Relaxed surfaces of Ti9O2N4 (P-3c1)

Miller indices refer to the conventional cell with roughly a = 5.2 Å, c = 14.5 Å. A slab's termination, or an adsorbate's site, needn't be the most stable one. Unless it was free, the lattice is the bulk crystal's, which may come from another functional.

A (11-23) slab with H added as an adsorbate (HN32O16Ti72), relaxed in r2SCAN with the first 63 atoms held:
121
Lattice="8.9541 0 0 4.477 16.3657 0 0 0 23.7347" pbc="T T F"
O 8.928 4.231 6.267
N 5.918 15.14 6.338
N 7.394 9.639 6.466
O 4.442 0.821 7.006
N 2.965 6.248 6.998
N 10.428 11.704 6.98
N 7.447 0.951 7.102
Ti 8.831 2.505 7.084
N 5.971 6.382 7.09
Ti 4.411 7.681 7.141
Ti 7.395 7.855 7.116
O 4.459 11.874 7.07
Ti 5.859 13.423 7.149
Ti 5.949 2.238 7.192
Ti 3.003 2.328 7.225
Ti 10.564 7.775 7.207
Ti 11.831 13.149 7.18
Ti 9.042 13.236 7.196
Ti 4.471 15.91 7.345
Ti 1.488 4.869 7.407
Ti 4.473 4.944 7.423
Ti 7.469 4.959 7.364
Ti 8.993 10.341 7.385
Ti 2.959 10.351 7.428
Ti 5.935 10.45 7.36
Ti 7.428 15.764 7.405
Ti 10.438 15.822 7.439
N 1.476 2.93 8.277
O 8.958 8.403 8.311
N 7.462 13.847 8.262
O 4.476 3.067 8.378
N 2.998 8.521 8.403
N 10.44 13.992 8.394
Ti 1.476 1.124 9.271
Ti 4.476 1.082 9.296
Ti 7.456 1.119 9.288
Ti 2.997 6.539 9.287
Ti 8.919 6.539 9.304
Ti 6.024 6.565 9.293
Ti 4.507 12.02 9.325
Ti 7.407 12.049 9.291
Ti 10.483 12.017 9.294
N 7.456 5.036 9.418
N 5.988 10.483 9.392
O 4.471 15.966 9.42
N 1.479 5.191 9.512
O 8.93 10.624 9.488
N 7.427 16.104 9.517
Ti 8.989 3.675 9.633
Ti 5.991 3.63 9.712
Ti 2.927 3.667 9.669
Ti 4.496 9.098 9.658
Ti 7.487 9.095 9.715
Ti 10.427 9.098 9.681
Ti 11.938 14.522 9.707
Ti 6.009 14.553 9.661
Ti 8.901 14.571 9.65
N 5.973 1.697 10.573
O 8.935 1.844 10.644
O 4.496 7.173 10.591
N 11.948 12.614 10.581
N 7.458 7.32 10.662
N 5.96 12.769 10.653
Ti 7.464 5.392 11.525
Ti 5.978 10.868 11.515
Ti 10.422 16.296 11.528
Ti 1.537 5.377 11.552
Ti 4.442 5.361 11.639
Ti 9.01 10.809 11.581
Ti 11.891 10.83 11.573
Ti 4.457 16.279 11.568
Ti 7.479 16.287 11.553
N 2.997 3.83 11.693
N 10.468 9.266 11.725
N 5.972 3.983 11.794
O 4.492 9.427 11.794
O 8.978 14.765 11.751
N 11.914 14.901 11.842
Ti 1.476 2.463 11.937
Ti 4.521 2.476 11.921
Ti 7.411 2.45 11.932
Ti 10.499 13.335 11.94
Ti 4.446 13.362 11.91
Ti 7.427 13.365 11.94
Ti 3.003 7.892 11.974
Ti 5.965 7.88 11.961
Ti 8.941 7.908 11.978
N 1.47 0.49 12.826
N 7.469 11.39 12.835
O 4.464 0.637 12.925
O 8.954 5.969 12.901
N 2.997 6.094 12.966
N 10.441 11.536 12.963
Ti 2.873 4.098 13.71
Ti 8.971 4.073 13.744
Ti 6.102 4.164 13.806
Ti 4.471 9.529 13.849
Ti 7.483 9.553 13.781
Ti 10.48 9.618 13.838
Ti 5.991 15.036 13.802
Ti 11.984 14.95 13.867
Ti 8.909 15.05 13.852
Ti 2.86 1.237 14.035
Ti 8.866 12.142 14.036
Ti 6.071 12.235 14.044
Ti 8.995 1.325 14.08
N 7.45 2.65 14.136
Ti 10.478 6.682 14.095
N 5.963 8.156 14.081
Ti 12.029 11.974 14.096
Ti 5.976 1.219 14.159
N 1.484 2.74 14.233
Ti 4.531 6.669 14.239
Ti 7.379 6.729 14.164
O 8.995 8.176 14.235
O 4.489 13.51 14.164
N 7.482 13.679 14.25
N 10.526 15.787 14.736
N 3.023 10.264 14.904
O 5.978 5.634 15.016
H 2.979 6.694 15.351
